Relaxed structures: I4/m XeIF7(112) on Fm-3m HfO2(110)

1 cell of XeIF7(112) on 4 of HfO2(110), with [11-1] along [1-10]; the film is strained by −3.9% and −4.2% in the plane and +3.7% along its normal. The learned potential PET-MAD placed the film on the substrate, for up to three pairs of terminations. DFT then relaxed up to 6 Å on each side of the interface, with the rest of the substrate held and the rest of the film rigid, and the same atoms of each slab alone.

The interface (70 F, 44 Hf, 10 I, 88 O and 10 Xe atoms), relaxed in r2SCAN+rVV10:
222
Lattice="7.1247 0 0 0 10.0759 0 0 0 53.76" pbc="T T F"
O 1.782 1.212 7.213
O 5.344 1.212 7.213
O 1.782 3.824 7.21
O 5.344 3.824 7.21
O 1.782 6.25 7.213
O 5.344 6.25 7.213
O 1.782 8.862 7.21
O 5.344 8.862 7.21
Hf 0.001 5.034 7.468
Hf 3.563 5.034 7.468
Hf 0.001 10.072 7.468
Hf 3.563 10.072 7.468
Hf 1.783 2.517 8.866
Hf 5.345 2.517 8.866
Hf 1.783 7.554 8.866
Hf 5.345 7.554 8.866
O 0.001 1.262 9.038
O 3.563 1.262 9.038
O 0.002 3.763 9.037
O 3.564 3.763 9.037
O 0.001 6.3 9.038
O 3.563 6.3 9.038
O 0.002 8.801 9.037
O 3.564 8.801 9.037
O 1.782 1.262 10.818
O 5.344 1.262 10.818
O 1.782 3.783 10.817
O 5.344 3.783 10.817
O 1.782 6.3 10.818
O 5.344 6.3 10.818
O 1.782 8.821 10.817
O 5.344 8.821 10.817
Hf 3.561 0 10.889
Hf 7.124 0 10.889
Hf 3.561 5.038 10.889
Hf 7.124 5.038 10.889
O 0 1.259 12.603
O 3.562 1.259 12.603
Hf 1.781 2.519 12.603
Hf 5.343 2.519 12.603
O 0 3.779 12.603
O 3.562 3.779 12.603
O 0 6.297 12.603
O 3.562 6.297 12.603
Hf 1.781 7.557 12.603
Hf 5.343 7.557 12.603
O 0 8.816 12.603
O 3.562 8.816 12.603
Hf 0 0 14.384
Hf 3.562 0 14.384
O 1.781 1.259 14.384
O 5.343 1.259 14.384
O 1.781 3.779 14.384
O 5.343 3.779 14.384
Hf 0 5.038 14.384
Hf 3.562 5.038 14.384
O 1.781 6.297 14.384
O 5.343 6.297 14.384
O 1.781 8.816 14.384
O 5.343 8.816 14.384
O 0 1.259 16.166
O 3.562 1.259 16.166
Hf 1.781 2.519 16.166
Hf 5.343 2.519 16.166
O 0 3.779 16.166
O 3.562 3.779 16.166
O 0 6.297 16.166
O 3.562 6.297 16.166
Hf 1.781 7.557 16.166
Hf 5.343 7.557 16.166
O 0 8.816 16.166
O 3.562 8.816 16.166
Hf 0 0 17.947
Hf 3.562 0 17.947
O 1.781 1.259 17.947
O 5.343 1.259 17.947
O 1.781 3.779 17.947
O 5.343 3.779 17.947
Hf 0 5.038 17.947
Hf 3.562 5.038 17.947
O 1.781 6.297 17.947
O 5.343 6.297 17.947
O 1.781 8.816 17.947
O 5.343 8.816 17.947
O 0 1.259 19.728
O 3.562 1.259 19.728
Hf 1.781 2.519 19.728
Hf 5.343 2.519 19.728
O 0 3.779 19.728
O 3.562 3.779 19.728
O 0 6.297 19.728
O 3.562 6.297 19.728
Hf 1.781 7.557 19.728
Hf 5.343 7.557 19.728
O 0 8.816 19.728
O 3.562 8.816 19.728
Hf 3.559 0.031 21.482
Hf 7.123 0.023 21.503
O 1.764 1.432 21.545
O 5.362 1.438 21.526
O 5.341 3.948 21.522
O 1.783 3.953 21.487
Hf 0 5.049 21.481
Hf 3.562 5.058 21.496
O 1.783 6.466 21.536
O 5.341 6.472 21.515
O 1.792 8.991 21.492
O 5.327 8.988 21.52
O 3.593 1.116 23.288
O 7.099 1.14 23.343
O 0.014 3.638 23.301
O 3.545 3.635 23.312
O 3.597 6.169 23.317
O 7.092 6.16 23.291
O 0.011 8.675 23.26
O 3.544 8.683 23.333
Hf 1.793 2.474 23.426
Hf 5.328 2.481 23.425
Hf 1.767 7.521 23.396
Hf 5.351 7.529 23.384
Hf 0.025 4.986 24.955
Hf 3.52 5.004 25.017
Hf 0.023 10.036 25.013
Hf 3.529 9.987 24.986
O 1.85 1.225 25.078
O 1.772 3.828 25.128
O 5.341 3.874 25.093
O 1.756 6.282 25.061
O 5.376 6.34 25.148
O 1.743 8.845 25.096
O 5.368 8.89 25.07
O 5.276 1.241 25.16
F 0.123 0.305 26.951
F 3.596 5.339 26.992
F 7.087 5.318 27.058
F 3.536 9.334 27.075
F 6.253 8.074 27.712
F 6.192 2.789 27.77
F 3.76 1.704 27.912
I 5.553 6.325 28.145
I 5.512 1.207 28.563
Xe 2.105 9.032 28.71
Xe 1.88 3.898 29.239
F 5.194 4.798 29.164
F 6.94 6.438 29.338
F 4.49 7.201 29.399
F 7.123 1.165 29.583
F 4.825 9.966 29.796
F 5 2.328 29.916
F 0.864 8.766 30.166
F 2.888 0.587 31.599
F 6.873 3.377 31.701
F 3.07 5.644 31.865
F 0.785 6.492 32.107
F 2.514 3.095 32.192
F 2.597 8.091 32.312
F 5.989 0.809 32.414
I 1.603 1.514 32.673
Xe 5.505 3.997 33.025
Xe 5.443 9.058 33.023
I 2.192 6.52 33.309
F 1.22 9.939 33.577
F 4.911 7.193 33.652
F 1.375 4.872 33.799
F 3.01 1.522 33.881
F 0.712 2.443 34.079
F 0.904 7.498 34.312
F 4.16 4.647 34.401
F 3.212 8.377 35.437
F 6.489 5.566 35.56
F 6.609 0.539 35.739
F 4.411 1.437 35.921
F 6.02 8.167 36.055
F 6.115 3.112 36.257
F 2.423 5.803 36.278
I 5.175 6.535 36.538
Xe 1.918 9.036 36.846
Xe 1.879 3.985 36.899
I 5.771 1.482 37.164
F 4.799 4.901 37.432
F 1.366 2.155 37.507
F 6.589 6.561 37.736
F 4.955 9.91 37.654
F 4.291 7.481 37.934
F 4.484 2.46 38.167
F 0.615 9.685 38.256
F 6.791 3.339 39.292
F 2.943 0.528 39.415
F 3.064 5.577 39.593
F 0.866 6.475 39.776
F 2.475 3.129 39.91
F 6.003 0.765 40.133
F 2.57 8.15 40.112
I 1.629 1.497 40.393
Xe 5.497 3.998 40.701
Xe 5.458 9.023 40.754
I 2.223 6.511 41.04
F 4.916 7.165 41.368
F 1.226 9.979 41.37
F 3.031 1.521 41.635
F 1.355 4.896 41.58
F 0.758 2.387 41.85
F 0.868 7.43 42.03
F 4.174 4.654 42.102
F 3.275 8.429 43.205
F 6.102 0.584 43.377
F 6.528 5.596 43.438
F 6.029 8.161 43.911
F 6.042 3.086 44.042
F 2.445 5.874 43.965
F 4.052 1.677 44.222
I 5.158 6.535 44.402
Xe 1.866 9.126 44.499
Xe 1.85 4.03 44.584
I 5.716 1.472 45.029
F 1.256 2.21 45.218
F 4.716 4.937 45.363
F 6.513 6.565 45.683
F 4.831 10.008 45.73
F 4.211 7.433 45.796
F 0.473 9.77 45.805
F 4.888 2.488 46.435

The strained slab of I4/m XeIF7(112) alone (70 F, 10 I and 10 Xe atoms), relaxed in r2SCAN+rVV10:
90
Lattice="7.1247 0 0 0 10.0759 0 0 0 33.6" pbc="T T F"
F 6.356 5.524 7.438
F 6.675 0.537 7.948
F 3.381 8.348 7.889
F 4.388 1.368 8.094
F 6.188 8.054 8.085
F 6.151 3.015 8.344
F 2.513 5.812 8.472
I 5.287 6.504 8.681
Xe 1.935 3.99 9.083
Xe 1.982 8.989 9.174
I 5.755 1.444 9.331
F 4.914 4.904 9.645
F 1.357 2.136 9.699
F 6.838 6.358 9.676
F 4.914 9.899 9.857
F 4.398 2.391 10.28
F 4.718 7.385 10.266
F 0.561 9.665 10.467
F 6.771 3.365 11.571
F 2.929 0.572 11.66
F 3.016 5.646 11.831
F 2.467 3.121 12.121
F 0.758 6.52 12.099
F 2.561 8.115 12.298
F 5.964 0.832 12.355
I 1.595 1.514 12.639
Xe 5.45 4.01 12.971
Xe 5.435 9.063 12.986
I 2.177 6.537 13.286
F 4.896 7.21 13.629
F 1.204 9.956 13.554
F 1.36 4.889 13.776
F 2.995 1.539 13.858
F 0.697 2.46 14.056
F 0.889 7.515 14.289
F 4.145 4.664 14.378
F 3.197 8.393 15.414
F 6.473 5.583 15.537
F 6.594 0.555 15.716
F 4.396 1.453 15.898
F 6.005 8.184 16.032
F 6.1 3.129 16.235
F 2.408 5.82 16.255
I 5.16 6.551 16.515
Xe 1.903 9.053 16.823
Xe 1.864 4.002 16.876
I 5.756 1.499 17.141
F 4.784 4.918 17.409
F 1.351 2.172 17.484
F 4.94 9.927 17.631
F 6.574 6.577 17.713
F 4.276 7.498 17.911
F 4.468 2.477 18.144
F 0.6 9.702 18.233
F 6.776 3.355 19.269
F 2.928 0.545 19.392
F 3.048 5.593 19.571
F 0.851 6.491 19.753
F 2.46 3.146 19.887
F 5.987 0.782 20.11
F 2.554 8.167 20.089
I 1.614 1.513 20.37
Xe 5.482 4.015 20.678
Xe 5.443 9.04 20.731
I 2.208 6.528 21.017
F 4.901 7.182 21.345
F 1.21 9.995 21.347
F 3.016 1.538 21.612
F 1.34 4.912 21.557
F 0.743 2.404 21.827
F 0.853 7.447 22.007
F 4.159 4.67 22.079
F 3.26 8.445 23.182
F 6.087 0.6 23.354
F 6.513 5.612 23.415
F 2.43 5.891 23.942
F 6.014 8.178 23.888
F 6.027 3.103 24.02
F 4.037 1.693 24.199
I 5.143 6.551 24.379
Xe 1.851 9.143 24.476
Xe 1.835 4.046 24.561
I 5.701 1.488 25.006
F 1.241 2.226 25.195
F 4.701 4.954 25.34
F 6.498 6.581 25.66
F 4.816 10.025 25.707
F 4.196 7.45 25.773
F 0.458 9.787 25.782
F 4.873 2.505 26.413
